Relaxed structures: Fm-3m NbN(100) on P-3m1 Sb2Te(0001)

5 cells of NbN(100) on 3 of Sb2Te(0001), with [001] along [11-20]; the film is strained by +1.8% and −2.0% in the plane and +0.3% along its normal. The learned potential PET-MAD placed the film on the substrate, for up to three pairs of terminations. DFT then relaxed up to 6 Å on each side of the interface, with the rest of the substrate held and the rest of the film rigid, and the same atoms of each slab alone.

The interface (30 N, 30 Nb, 18 Sb and 9 Te atoms), relaxed in r2SCAN+rVV10:
87
Lattice="4.3157 0 0 -2.1579 11.2126 0 0 0 43.2" pbc="T T F"
Te 0 2.493 7.06
Te 2.158 6.23 7.06
Te 0 9.968 7.06
Sb 2.163 1.25 8.738
Sb 0.005 4.988 8.738
Sb 2.163 8.726 8.738
Te 0.001 0.002 10.701
Te 2.158 3.739 10.701
Te 0.001 7.477 10.701
Sb 0 2.492 12.62
Sb 2.158 6.229 12.62
Sb 0 9.967 12.62
Te 2.158 1.246 14.311
Te 0 4.983 14.311
Te 2.158 8.721 14.311
Sb 0 0 16.862
Sb 2.158 3.737 16.862
Sb 0 7.475 16.862
Sb -0.002 2.508 18.393
Sb 2.159 6.216 18.405
Sb 0.002 9.957 18.381
Sb 2.157 1.194 20.517
Sb 2.184 8.789 20.777
Sb -0.001 0.066 22.104
Sb 0.019 5.023 22.195
Sb 2.176 3.19 22.474
Sb 0.029 8.132 22.542
N 0.015 2.521 24.997
N 2.175 0.244 25.112
Nb 0.017 0.401 25.218
N 2.174 4.811 25.235
N 2.175 9.326 25.189
Nb 2.173 2.548 25.287
Nb 0.018 4.626 25.267
N 0.019 6.896 25.338
Nb 0.017 9.144 25.296
Nb 2.177 7.11 25.432
Nb 0.021 2.451 27.249
Nb 2.173 0.371 27.277
N 0.016 0.199 27.411
Nb 2.178 4.569 27.387
Nb 2.176 9.088 27.364
N 0.021 4.786 27.475
N 2.178 6.81 27.502
Nb 0.02 7.175 27.481
N 0.017 9.411 27.485
N 2.178 2.453 27.58
N 0.033 2.466 29.529
N 2.176 0.304 29.62
N 2.169 4.897 29.637
N 2.182 9.403 29.607
Nb 0.01 4.588 29.707
N 0.012 6.882 29.675
Nb 2.172 7.194 29.697
Nb 0.025 9.191 29.69
Nb 0.017 0.372 29.753
Nb 2.192 2.664 29.762
N 0.019 0.118 31.846
Nb 2.177 0.118 31.846
Nb 0.019 2.36 31.846
N 2.177 2.36 31.846
N 0.02 4.603 31.846
Nb 2.177 4.603 31.846
Nb 0.019 6.845 31.846
N 2.177 6.845 31.846
N 0.02 9.088 31.846
Nb 2.177 9.088 31.846
N 2.178 0.127 34.011
N 0.02 2.369 34.011
N 2.178 4.612 34.011
N 0.02 6.854 34.011
N 2.178 9.097 34.011
Nb 0.022 0.127 34.203
Nb 2.18 2.369 34.203
Nb 0.022 4.612 34.203
Nb 2.18 6.854 34.203
Nb 0.022 9.097 34.203
Nb 2.184 0.118 36.124
Nb 0.027 2.361 36.124
Nb 2.185 4.604 36.124
Nb 0.027 6.846 36.124
Nb 2.185 9.088 36.124
N 0.028 0.12 36.402
N 2.186 2.363 36.402
N 0.028 4.605 36.402
N 2.186 6.848 36.402
N 0.028 9.09 36.402

The strained slab of Fm-3m NbN(100) alone (30 N and 30 Nb atoms), relaxed in r2SCAN+rVV10:
60
Lattice="4.3157 0 0 -2.1579 11.2126 0 0 0 25.6" pbc="T T F"
N 0.11 2.64 7.116
N 2.271 4.939 7.087
N 0.119 7.06 7.145
N 2.276 0.378 7.238
N 2.274 9.389 7.187
Nb 0.12 0.453 7.49
Nb 2.27 2.787 7.489
Nb 0.116 4.841 7.466
Nb 2.275 7.165 7.475
Nb 0.115 9.279 7.488
Nb 0.135 2.447 9.433
Nb 2.269 4.766 9.392
Nb 0.081 7.191 9.444
Nb 2.241 0.436 9.479
N 0.111 4.861 9.535
Nb 2.298 9.159 9.475
N 0.085 0.22 9.565
N 2.296 2.618 9.622
N 2.237 6.947 9.556
N 0.139 9.434 9.588
N 2.273 4.949 11.634
N 2.283 0.515 11.69
N 0.116 2.654 11.67
N 0.122 7.207 11.673
N 2.268 9.374 11.674
Nb 0.125 0.403 11.808
Nb 0.119 4.96 11.819
Nb 2.279 7.153 11.798
Nb 0.114 9.502 11.828
Nb 2.274 2.782 11.853
N 0.112 0.089 13.909
Nb 2.27 0.089 13.909
Nb 0.112 2.332 13.909
N 2.27 2.332 13.909
N 0.112 4.574 13.909
Nb 2.27 4.574 13.909
Nb 0.112 6.817 13.909
N 2.27 6.817 13.909
N 0.112 9.059 13.909
Nb 2.27 9.059 13.909
N 2.27 0.098 16.073
N 0.112 2.34 16.073
N 2.27 4.583 16.073
N 0.112 6.825 16.073
N 2.27 9.068 16.073
Nb 0.114 0.098 16.265
Nb 2.272 2.34 16.265
Nb 0.114 4.583 16.265
Nb 2.272 6.825 16.265
Nb 0.114 9.068 16.265
Nb 2.277 0.09 18.186
Nb 0.119 2.332 18.186
Nb 2.277 4.575 18.186
Nb 0.119 6.817 18.186
Nb 2.277 9.06 18.186
N 0.12 0.092 18.465
N 2.278 2.334 18.465
N 0.12 4.577 18.465
N 2.278 6.819 18.465
N 0.12 9.062 18.465

The interface (30 N, 30 Nb, 18 Sb and 9 Te atoms), relaxed in r2SCAN+rVV10:
87
Lattice="4.3157 0 0 -2.1579 11.2126 0 0 0 43.2" pbc="T T F"
Sb 0.004 0.003 6.978
Sb 2.162 3.74 6.978
Sb 0.004 7.478 6.978
Sb 0.005 2.499 8.493
Sb 2.163 6.237 8.493
Sb 0.005 9.975 8.493
Sb 2.154 1.243 10.795
Sb -0.004 4.981 10.795
Sb 2.154 8.718 10.795
Sb 0 0 12.309
Sb 2.158 3.737 12.309
Sb 0 7.475 12.309
Te 0 2.492 14.859
Te 2.158 6.229 14.859
Te 0 9.967 14.859
Sb 2.158 1.246 16.55
Sb 0 4.983 16.55
Sb 2.158 8.721 16.55
Te 2.099 3.751 18.542
Te -2.115 11.177 18.511
Te 0.005 7.452 18.595
Sb 0.007 2.513 20.407
Sb -0.102 9.985 20.442
Sb 2.262 6.23 20.471
Te 2.023 1.237 22.113
Te -0.042 4.836 22.204
Te 2.401 8.684 22.259
N 1.473 3.622 24.826
N 3.612 1.385 24.954
N -0.807 5.962 25.035
N -0.733 10.467 24.979
Nb 1.441 1.492 25.053
Nb -0.693 3.723 25.125
Nb 1.356 5.744 25.149
N 1.34 8.025 25.053
Nb -0.808 8.267 25.158
Nb 1.422 10.267 25.167
Nb 3.586 1.52 27.103
Nb 1.321 3.552 27.072
N 1.414 1.32 27.238
Nb -0.755 5.735 27.199
N 1.394 5.909 27.247
Nb 1.372 8.264 27.217
Nb -0.755 10.205 27.178
N 3.469 3.616 27.343
N -0.781 7.955 27.294
N 1.402 10.529 27.266
N 1.424 3.605 29.326
N 3.554 1.426 29.425
N -0.799 6.034 29.423
N 1.378 8.003 29.437
N -0.763 10.532 29.395
Nb 1.393 1.501 29.543
Nb 1.354 5.746 29.518
Nb -0.778 8.314 29.499
Nb 1.397 10.274 29.485
Nb -0.73 3.811 29.553
N 1.393 1.254 31.637
Nb 3.551 1.254 31.637
Nb 1.393 3.497 31.637
N 3.551 3.497 31.637
Nb -0.764 5.739 31.637
N 1.393 5.739 31.637
N -0.764 7.982 31.637
Nb 1.393 7.982 31.637
Nb -0.764 10.224 31.637
N 1.393 10.224 31.637
N 3.552 1.263 33.802
N 1.394 3.505 33.802
N -0.764 5.748 33.802
N 1.394 7.99 33.802
N -0.764 10.233 33.802
Nb 1.396 1.263 33.994
Nb 3.554 3.505 33.994
Nb 1.396 5.748 33.994
Nb -0.762 7.99 33.994
Nb 1.396 10.233 33.994
Nb 3.558 1.255 35.915
Nb 1.4 3.497 35.915
Nb -0.757 5.74 35.915
Nb 1.4 7.982 35.915
Nb -0.757 10.225 35.915
N 1.402 1.257 36.193
N 3.559 3.499 36.193
N 1.402 5.742 36.193
N -0.756 7.984 36.193
N 1.402 10.227 36.193
